Relaxed surfaces of TiAlCu2 (Fm-3m)

Miller indices refer to the conventional cell with roughly a = 6.0 Å. A slab's termination, or an adsorbate's site, needn't be the most stable one. Unless it was free, the lattice is the bulk crystal's, which may come from another functional.

A (110) slab (7 Al, 14 Cu and 7 Ti atoms), relaxed in r2SCAN:
28
Lattice="4.2288 0 0 0 5.9805 0 0 0 27.3865" pbc="T T F"
Al 0 2.99 7.326
Ti 0 0 7.362
Cu 2.114 1.454 7.395
Cu 2.114 4.527 7.395
Cu 0 1.488 9.447
Cu 0 4.492 9.447
Al 2.114 0 9.469
Ti 2.114 2.99 9.467
Ti 0 0 11.574
Cu 2.114 1.501 11.583
Al 0 2.99 11.564
Cu 2.114 4.479 11.583
Al 2.114 0 13.693
Cu 0 1.5 13.693
Ti 2.114 2.99 13.693
Cu 0 4.48 13.693
Ti 0 0 15.813
Cu 2.114 1.501 15.804
Al 0 2.99 15.822
Cu 2.114 4.479 15.804
Al 2.114 0 17.917
Cu 0 1.488 17.939
Ti 2.114 2.99 17.92
Cu 0 4.492 17.939
Ti 0 0 20.024
Cu 2.114 1.454 19.992
Cu 2.114 4.527 19.992
Al 0 2.99 20.061

A (111) slab (5 Al, 10 Cu and 5 Ti atoms), relaxed in r2SCAN with the first 10 atoms held:
20
Lattice="4.2288 0 0 -2.1144 3.6623 0 0 0 31.101" pbc="T T F"
Cu 2.114 1.221 11.666
Al 0 0 12.529
Cu 0 2.442 13.392
Ti 2.114 1.221 14.256
Cu 0 0 15.119
Al 0 2.442 15.982
Cu 2.114 1.221 16.845
Ti 0 0 17.709
Cu 0 2.442 18.572
Al 2.114 1.221 19.435
Ti 0 0 7.537
Cu 0 2.442 8.123
Al 2.114 1.221 9.01
Cu 0 0 10.019
Ti 0 2.442 10.78
Cu 0 0 20.223
Ti 0 2.442 21.187
Cu 2.114 1.221 22.454
Al 0 0 22.766
Cu 0 2.442 23.536

A (331) slab (16 Al, 32 Cu and 16 Ti atoms), relaxed in r2SCAN:
64
Lattice="4.2288 0 0 0 18.4331 0 0 0 25.6761" pbc="T T F"
Ti 0 18.348 7.615
Cu 0 7.588 7.839
Cu 2.114 16.913 7.765
Al 0 15.485 8.04
Al 2.114 6.18 8.136
Cu 0 4.853 8.414
Cu 2.114 14.047 8.43
Ti 2.114 3.41 8.736
Ti 0 12.652 8.769
Cu 0 2.09 8.956
Cu 2.114 11.232 9.046
Cu 2.114 8.45 9.168
Al 2.114 0.527 9.359
Al 0 9.757 9.351
Cu 0 17.365 9.872
Ti 0 6.916 10.096
Ti 2.114 15.991 10.136
Cu 2.114 5.329 10.513
Cu 0 14.563 10.463
Al 0 3.928 10.772
Al 2.114 13.086 10.789
Cu 2.114 2.493 11.127
Cu 0 11.612 11.151
Ti 0 0.975 11.382
Ti 2.114 10.126 11.365
Cu 2.114 17.936 11.828
Cu 0 8.752 11.893
Al 2.114 7.297 12.103
Al 0 16.478 12.219
Cu 0 5.874 12.513
Cu 2.114 15.035 12.551
Ti 0 13.551 12.809
Ti 2.114 4.397 12.867
Cu 0 2.913 13.125
Cu 2.114 12.074 13.163
Al 2.114 1.47 13.457
Al 0 10.651 13.573
Cu 0 0.012 13.848
Cu 2.114 9.196 13.783
Ti 0 7.822 14.311
Ti 2.114 16.973 14.294
Cu 2.114 6.336 14.525
Cu 0 15.455 14.549
Al 0 4.862 14.888
Al 2.114 14.02 14.905
Cu 2.114 3.385 15.213
Cu 0 12.619 15.163
Ti 0 1.957 15.54
Ti 2.114 11.032 15.58
Cu 2.114 0.583 15.805
Al 2.114 8.191 16.325
Al 0 17.421 16.317
Cu 0 9.498 16.509
Cu 0 6.716 16.63
Cu 2.114 15.858 16.72
Ti 2.114 5.296 16.907
Ti 0 14.538 16.94
Cu 0 3.901 17.247
Cu 2.114 13.095 17.262
Al 0 11.768 17.54
Al 2.114 2.463 17.637
Cu 2.114 10.36 17.837
Cu 0 1.035 17.912
Ti 2.114 18.033 18.061

A (100) slab (5 Al, 10 Cu and 5 Ti atoms), relaxed in r2SCAN with the first 8 atoms held:
20
Lattice="4.2288 0 0 0 4.2288 0 0 0 28.1561" pbc="T T F"
Ti 0 0 11.835
Al 2.114 2.114 11.835
Cu 2.114 0 13.33
Cu 0 2.114 13.33
Al 0 0 14.826
Ti 2.114 2.114 14.826
Cu 2.114 0 16.321
Cu 0 2.114 16.321
Cu 2.114 0 7.402
Cu 0 2.114 7.402
Al 0 0 8.794
Ti 2.114 2.114 8.887
Cu 2.114 0 10.374
Cu 0 2.114 10.374
Ti 0 0 17.791
Al 2.114 2.114 17.832
Cu 2.114 0 19.346
Cu 0 2.114 19.346
Al 0 0 20.82
Ti 2.114 2.114 20.804
